Relaxed structures: LaScGa6

In LaScGa6, one Ga atom in 24 (next to 8 Ga, 2 La and 2 Sc) was replaced by Al, Zn or Ge. All runs used one cell of 32 atoms, in which the atoms and the lattice relaxed.

LaScGa6 (P4/mmm), relaxed in r2SCAN:
{"group": "P4/mmm", "cell": {"a": 4.283, "c": 8.507}, "sites": [["Ga", "1c", 0.5, 0.5, 0], ["Ga", "1d", 0.5, 0.5, 0.5], ["Ga", "4i", 0, 0.5, 0.2694], ["La", "1a", 0, 0, 0], ["Sc", "1b", 0, 0, 0.5]]}

LaScGa6 (P4/mmm), relaxed in PBEsol:
{"group": "P4/mmm", "cell": {"a": 4.244, "c": 8.419}, "sites": [["Ga", "1c", 0.5, 0.5, 0], ["Ga", "1d", 0.5, 0.5, 0.5], ["Ga", "4i", 0, 0.5, 0.2678], ["La", "1a", 0, 0, 0], ["Sc", "1b", 0, 0, 0.5]]}

LaScGa6 (P4/mmm), relaxed in r2SCAN+rVV10:
{"group": "P4/mmm", "cell": {"a": 4.265, "c": 8.466}, "sites": [["Ga", "1c", 0.5, 0.5, 0], ["Ga", "1d", 0.5, 0.5, 0.5], ["Ga", "4i", 0, 0.5, 0.2692], ["La", "1a", 0, 0, 0], ["Sc", "1b", 0, 0, 0.5]]}

LaScGa6 (P4/mmm), relaxed in HSE06:
{"group": "P4/mmm", "cell": {"a": 4.294, "c": 8.528}, "sites": [["Ga", "1c", 0.5, 0.5, 0], ["Ga", "1d", 0.5, 0.5, 0.5], ["Ga", "4i", 0, 0.5, 0.2682], ["La", "1a", 0, 0, 0], ["Sc", "1b", 0, 0, 0.5]]}

Al substituting for Ga (next to 8 Ga, 2 La and 2 Sc) in LaScGa6 (P4/mmm), 1 in 24, relaxed in r2SCAN (doubtful: the cells may differ in a second way, such as a distortion that only some of them made, so their differences needn't come from the stated change):
32
Lattice="0 8.4804 0 -8.4927 0 0 4.2463 4.2402 8.7132" pbc="T T T"
La -4.246 0.004 0.009
La -4.246 4.236 0.009
Ga -6.383 2.12 0.5
Ga -2.109 2.12 0.5
Ga -4.246 6.36 2.324
Ga 0 6.36 2.322
Ga -4.246 2.12 2.405
Al 0 2.12 2.404
Ga -6.392 4.207 2.394
Ga -2.1 4.207 2.394
Ga -6.392 8.514 2.394
Ga -2.1 8.514 2.394
Ga -6.367 6.36 4.349
Ga -2.126 6.36 4.349
Ga -2.101 2.12 4.351
Ga 2.101 2.12 4.351
Sc -4.246 4.275 4.351
Sc 0 4.296 4.376
Sc -4.246 8.446 4.351
Sc 0 8.425 4.376
Ga -2.123 4.237 6.328
Ga 2.123 4.237 6.328
Ga -2.123 8.483 6.328
Ga 2.123 8.483 6.328
Ga -4.246 10.601 6.295
Ga 0 10.601 6.311
Ga -4.246 6.36 6.379
Ga 0 6.36 6.4
Ga -2.117 10.601 8.209
Ga 2.117 10.601 8.209
La -4.246 4.232 8.696
La -4.246 8.489 8.696

Al substituting for Ga (next to 8 Ga, 2 La and 2 Sc) in LaScGa6 (P4/mmm), 1 in 24, relaxed in PBEsol:
32
Lattice="0 8.493 0 -8.4724 0 0 4.2362 4.2465 8.4322" pbc="T T T"
La -4.236 0.008 -0.001
La -4.236 4.238 -0.001
Ga -6.374 2.123 0.149
Ga -2.098 2.123 0.149
Ga -4.236 6.37 2.238
Ga 0 6.37 2.236
Ga -4.236 2.123 2.269
Al 0 2.123 2.257
Ga -6.374 4.231 2.257
Ga -2.098 4.231 2.257
Ga -6.374 8.508 2.257
Ga -2.098 8.508 2.257
Ga -2.1 2.123 4.209
Ga 2.1 2.123 4.209
Sc -4.236 4.26 4.203
Sc 0 4.275 4.224
Ga -6.355 6.37 4.212
Ga -2.118 6.37 4.212
Sc -4.236 8.48 4.203
Sc 0 8.465 4.224
Ga -4.236 10.616 6.143
Ga -2.116 4.245 6.165
Ga 2.116 4.245 6.165
Ga -4.236 6.37 6.171
Ga 0 6.37 6.187
Ga -2.116 8.495 6.165
Ga 2.116 8.495 6.165
Ga 0 10.616 6.169
La -4.236 4.234 8.403
La -4.236 8.506 8.403
Ga -2.109 10.616 8.379
Ga 2.109 10.616 8.379

Al substituting for Ga (next to 8 Ga, 2 La and 2 Sc) in LaScGa6 (P4/mmm), 1 in 24, relaxed in r2SCAN+rVV10 (doubtful: the cells may differ in a second way, such as a distortion that only some of them made, so their differences needn't come from the stated change):
32
Lattice="0 8.4628 0 -8.4731 0 0 4.2366 4.2314 8.6273" pbc="T T T"
La -4.237 0.007 0.007
La -4.237 4.225 0.007
Ga -6.369 2.116 0.449
Ga -2.104 2.116 0.449
Ga -4.237 6.347 2.293
Ga 0 6.347 2.291
Ga -4.237 2.116 2.373
Al 0 2.116 2.369
Ga -6.377 4.206 2.359
Ga -2.096 4.206 2.359
Ga -6.377 8.488 2.359
Ga -2.096 8.488 2.359
Ga -2.097 2.116 4.307
Ga 2.097 2.116 4.307
Sc -4.237 4.266 4.306
Sc 0 4.286 4.331
Ga -6.353 6.347 4.308
Ga -2.12 6.347 4.308
Sc -4.237 8.428 4.306
Sc 0 8.408 4.331
Ga -4.237 10.578 6.243
Ga -2.117 4.223 6.272
Ga 2.117 4.223 6.272
Ga -4.237 6.347 6.316
Ga 0 6.347 6.337
Ga -2.117 8.471 6.272
Ga 2.117 8.471 6.272
Ga 0 10.578 6.262
Ga -2.112 10.578 8.2
Ga 2.112 10.578 8.2
La -4.237 4.224 8.607
La -4.237 8.47 8.607

Al substituting for Ga (next to 8 Ga, 2 La and 2 Sc) in LaScGa6 (P4/mmm), 1 in 24, relaxed in HSE06:
32
Lattice="0 8.5883 0 -8.5695 0 0 4.2847 4.2941 8.5449" pbc="T T T"
La -4.285 0.009 0
La -4.285 4.285 0
Ga -6.444 2.147 0.184
Ga -2.125 2.147 0.184
Ga -4.285 2.147 2.307
Al 0 2.147 2.297
Ga -6.447 4.274 2.294
Ga -2.123 4.274 2.294
Ga -4.285 6.441 2.267
Ga 0 6.441 2.265
Ga -6.447 8.608 2.294
Ga -2.123 8.608 2.294
Ga -2.122 2.147 4.263
Ga 2.122 2.147 4.263
Sc -4.285 4.31 4.26
Sc 0 4.324 4.279
Ga -2.141 6.441 4.268
Ga 2.141 6.441 4.268
Sc -4.285 8.572 4.26
Sc 0 8.559 4.279
Ga -2.14 4.286 6.242
Ga 2.14 4.286 6.242
Ga -2.14 8.596 6.242
Ga 2.14 8.596 6.242
Ga -4.285 10.735 6.222
Ga 0 10.735 6.245
Ga -4.285 6.441 6.25
Ga 0 6.441 6.266
La -4.285 4.287 8.519
La -4.285 8.596 8.519
Ga -2.136 10.735 8.455
Ga 2.136 10.735 8.455

Zn substituting for Ga (next to 8 Ga, 2 La and 2 Sc) in LaScGa6 (P4/mmm), 1 in 24, relaxed in r2SCAN (doubtful: the cell, or its vacuum, may be too small for this result):
32
Lattice="0 8.5129 0 -8.5084 0 0 4.2542 4.2564 8.638" pbc="T T T"
Ga -6.416 2.128 0.647
Ga -2.092 2.128 0.647
Ga -4.254 6.385 2.238
Ga 0 6.385 2.229
Ga -6.406 4.32 2.325
Ga -2.103 4.32 2.325
Ga -6.406 8.45 2.325
Ga -2.103 8.45 2.325
Ga -4.254 2.128 2.395
Zn 0 2.128 2.406
Ga -2.09 2.128 4.268
Ga 2.09 2.128 4.268
Sc -4.254 4.29 4.286
Sc 0 4.322 4.304
Ga -2.13 6.385 4.327
Ga 2.13 6.385 4.327
Sc 0 8.448 4.304
Sc -4.254 8.48 4.286
Ga -2.122 4.182 6.251
Ga 2.122 4.182 6.251
Ga -4.254 6.385 6.255
Ga 0 6.385 6.282
Ga -2.122 8.587 6.251
Ga 2.122 8.587 6.251
Ga -4.254 10.641 6.253
Ga 0 10.641 6.266
Ga -2.119 10.641 8.419
Ga 2.119 10.641 8.419
La -4.254 4.287 8.57
La 0 4.306 8.606
La -4.254 8.482 8.57
La 0 8.463 8.606

Zn substituting for Ga (next to 8 Ga, 2 La and 2 Sc) in LaScGa6 (P4/mmm), 1 in 24, relaxed in PBEsol:
32
Lattice="0 8.4994 0 -8.4726 0 0 4.2363 4.2497 8.4098" pbc="T T T"
Ga -6.377 2.125 0.148
Ga -2.096 2.125 0.148
Ga -6.381 4.225 2.249
Ga -2.092 4.225 2.249
Ga -4.236 6.375 2.236
Ga 0 6.375 2.227
Ga -6.381 8.524 2.249
Ga -2.092 8.524 2.249
Ga -4.236 2.125 2.26
Zn 0 2.125 2.274
Ga -2.089 2.125 4.183
Ga 2.089 2.125 4.183
Sc -4.236 4.259 4.192
Sc 0 4.285 4.211
Ga -6.353 6.375 4.197
Ga -2.12 6.375 4.197
Sc -4.236 8.491 4.192
Sc 0 8.464 4.211
Ga -2.114 4.247 6.145
Ga 2.114 4.247 6.145
Ga -2.114 8.502 6.145
Ga 2.114 8.502 6.145
Ga -4.236 10.624 6.12
Ga 0 10.624 6.137
Ga -4.236 6.375 6.155
Ga 0 6.375 6.175
La -4.236 4.237 8.378
La 0 4.254 8.407
La -4.236 8.512 8.378
La 0 8.495 8.407
Ga -2.112 10.624 8.392
Ga 2.112 10.624 8.392

Zn substituting for Ga (next to 8 Ga, 2 La and 2 Sc) in LaScGa6 (P4/mmm), 1 in 24, relaxed in r2SCAN+rVV10 (doubtful: the cell, or its vacuum, may be too small for this result):
32
Lattice="0 8.4884 0 -8.4781 0 0 4.239 4.2442 8.571" pbc="T T T"
Ga -6.392 2.122 0.571
Ga -2.087 2.122 0.571
Ga -4.239 6.366 2.229
Ga 0 6.366 2.221
Ga -6.384 4.289 2.306
Ga -2.095 4.289 2.306
Ga -6.384 8.443 2.306
Ga -2.095 8.443 2.306
Ga -4.239 2.122 2.364
Zn 0 2.122 2.374
Ga -2.084 2.122 4.24
Ga 2.084 2.122 4.24
Sc -4.239 4.276 4.255
Sc 0 4.306 4.274
Ga -2.122 6.366 4.29
Ga 2.122 6.366 4.29
Sc 0 8.427 4.274
Sc -4.239 8.456 4.255
Ga -2.114 4.186 6.212
Ga 2.114 4.186 6.212
Ga -4.239 6.366 6.222
Ga 0 6.366 6.245
Ga -2.114 8.547 6.212
Ga 2.114 8.547 6.212
Ga -4.239 10.61 6.207
Ga 0 10.61 6.222
Ga -2.111 10.61 8.379
Ga 2.111 10.61 8.379
La -4.239 4.265 8.509
La 0 4.285 8.544
La 0 8.448 8.544
La -4.239 8.468 8.509

Zn substituting for Ga (next to 8 Ga, 2 La and 2 Sc) in LaScGa6 (P4/mmm), 1 in 24, relaxed in HSE06:
32
Lattice="0 8.6034 0 -8.5722 0 0 4.2861 4.3017 8.5201" pbc="T T T"
La -4.286 0.003 0
La -4.286 4.299 0
Ga -6.449 2.151 0.123
Ga -2.123 2.151 0.123
Ga -4.286 2.151 2.291
Zn 0 2.151 2.301
Ga -6.456 4.275 2.284
Ga -2.116 4.275 2.284
Ga -4.286 6.453 2.27
Ga 0 6.453 2.258
Ga -6.456 8.63 2.284
Ga -2.116 8.63 2.284
Ga -2.117 2.151 4.244
Ga 2.117 2.151 4.244
Sc -4.286 4.31 4.249
Sc -4.286 8.595 4.249
Sc 0 4.342 4.271
Ga -6.427 6.453 4.251
Ga -2.145 6.453 4.251
Sc 0 8.563 4.271
Ga -2.137 4.301 6.224
Ga 2.137 4.301 6.224
Ga -4.286 6.453 6.232
Ga -2.137 8.604 6.224
Ga 2.137 8.604 6.224
Ga -4.286 10.754 6.199
Ga 0 10.754 6.212
Ga 0 6.453 6.258
La -4.286 4.286 8.484
La -4.286 8.619 8.484
Ga -2.137 10.754 8.511
Ga 2.137 10.754 8.511

Ge substituting for Ga (next to 8 Ga, 2 La and 2 Sc) in LaScGa6 (P4/mmm), 1 in 24, relaxed in r2SCAN (doubtful: the cell, or its vacuum, may be too small for this result):
32
Lattice="0 8.5091 0 -8.5333 0 0 4.2666 4.2545 8.6154" pbc="T T T"
La -4.267 0.024 0.043
La -4.267 4.231 0.043
Ga -6.419 6.382 0.012
Ga -2.114 6.382 0.012
La 0 0.063 0.091
La 0 4.192 0.091
Ga -4.267 2.127 2.357
Ge 0 2.127 2.412
Ga -6.369 4.335 2.369
Ga -2.164 4.335 2.369
Ga -4.267 6.382 2.365
Ga 0 6.382 2.362
Ga -6.369 8.428 2.369
Ga -2.164 8.428 2.369
Ga -6.375 2.127 4.295
Ga -2.159 2.127 4.295
Sc 0 4.205 4.326
Ga -2.136 6.382 4.331
Ga 2.136 6.382 4.331
Sc 0 8.559 4.326
Sc -4.267 4.229 4.355
Sc -4.267 8.535 4.355
Ga 0 6.382 6.24
Ga -2.14 4.191 6.321
Ga 2.14 4.191 6.321
Ga -4.267 6.382 6.273
Ga -2.14 8.573 6.321
Ga 2.14 8.573 6.321
Ga -4.267 10.636 6.396
Ga 0 10.636 6.372
Ga -2.107 6.382 8.086
Ga 2.107 6.382 8.086

Ge substituting for Ga (next to 8 Ga, 2 La and 2 Sc) in LaScGa6 (P4/mmm), 1 in 24, relaxed in PBEsol:
32
Lattice="0 8.4647 0 -8.4931 0 0 4.2466 4.2323 8.4276" pbc="T T T"
La 0 0.027 0.042
La -4.247 4.238 0.002
La 0 4.205 0.042
La -4.247 8.459 0.002
Ga -4.247 2.116 2.247
Ge 0 2.116 2.281
Ga -6.341 4.257 2.261
Ga -2.152 4.257 2.261
Ga -4.247 6.349 2.271
Ga 0 6.349 2.275
Ga -6.341 8.44 2.261
Ga -2.152 8.44 2.261
Sc -4.247 4.224 4.227
Sc 0 4.193 4.199
Ga -2.125 6.349 4.223
Ga 2.125 6.349 4.223
Sc -4.247 8.473 4.227
Sc 0 8.504 4.199
Ga -6.343 10.581 4.219
Ga -2.15 10.581 4.219
Ga 0 6.349 6.15
Ga -2.127 4.224 6.18
Ga 2.127 4.224 6.18
Ga -4.247 6.349 6.177
Ga -2.127 8.473 6.18
Ga 2.127 8.473 6.18
Ga -4.247 10.581 6.208
Ga 0 10.581 6.186
Ga -2.096 6.349 8.308
Ga 2.096 6.349 8.308
Ga -2.137 10.581 8.419
Ga 2.137 10.581 8.419

Ge substituting for Ga (next to 8 Ga, 2 La and 2 Sc) in LaScGa6 (P4/mmm), 1 in 24, relaxed in r2SCAN+rVV10 (doubtful: the cell, or its vacuum, may be too small for this result):
32
Lattice="0 8.4774 0 -8.4994 0 0 4.2497 4.2387 8.5642" pbc="T T T"
La -4.25 0.019 0.036
La -4.25 4.22 0.036
Ga -6.393 6.358 0.036
Ga -2.106 6.358 0.036
La 0 0.058 0.082
La 0 4.18 0.082
Ga -4.25 2.119 2.331
Ga -6.344 4.311 2.347
Ga -2.155 4.311 2.347
Ga -4.25 6.358 2.347
Ga 0 6.358 2.343
Ga -6.344 8.405 2.347
Ga -2.155 8.405 2.347
Ge 0 2.119 2.383
Ga -6.35 2.119 4.273
Ga -2.15 2.119 4.273
Sc -4.25 4.215 4.323
Sc 0 4.191 4.294
Ga -2.128 6.358 4.305
Ga 2.128 6.358 4.305
Sc -4.25 8.501 4.323
Sc 0 8.525 4.294
Ga -4.25 6.358 6.239
Ga 0 6.358 6.208
Ga -2.13 4.184 6.282
Ga 2.13 4.184 6.282
Ga -2.13 8.532 6.282
Ga 2.13 8.532 6.282
Ga 0 10.597 6.328
Ga -4.25 10.597 6.351
Ga -2.098 6.358 8.079
Ga 2.098 6.358 8.079

Ge substituting for Ga (next to 8 Ga, 2 La and 2 Sc) in LaScGa6 (P4/mmm), 1 in 24, relaxed in HSE06:
32
Lattice="0 8.5582 0 -8.5974 0 0 4.2987 4.2791 8.5369" pbc="T T T"
La -4.299 4.283 0.006
Ga -6.464 6.419 0.009
Ga -2.133 6.419 0.009
La -4.299 8.554 0.006
La 0 0.032 0.052
La 0 4.247 0.052
Ga -4.299 2.14 2.278
Ge 0 2.14 2.327
Ga -6.417 4.309 2.298
Ga -2.18 4.309 2.298
Ga -4.299 6.419 2.312
Ga 0 6.419 2.314
Ga -6.417 8.528 2.298
Ga -2.18 8.528 2.298
Sc 0 4.234 4.253
Sc -4.299 4.267 4.285
Ga -2.152 6.419 4.281
Ga 2.152 6.419 4.281
Sc -4.299 8.571 4.285
Sc 0 8.604 4.253
Ga -6.42 10.698 4.27
Ga -2.177 10.698 4.27
Ga 0 6.419 6.22
Ga -2.154 4.264 6.258
Ga 2.154 4.264 6.258
Ga -4.299 6.419 6.253
Ga -2.154 8.573 6.258
Ga 2.154 8.573 6.258
Ga -4.299 10.698 6.292
Ga 0 10.698 6.27
Ga -2.12 6.419 8.358
Ga 2.12 6.419 8.358
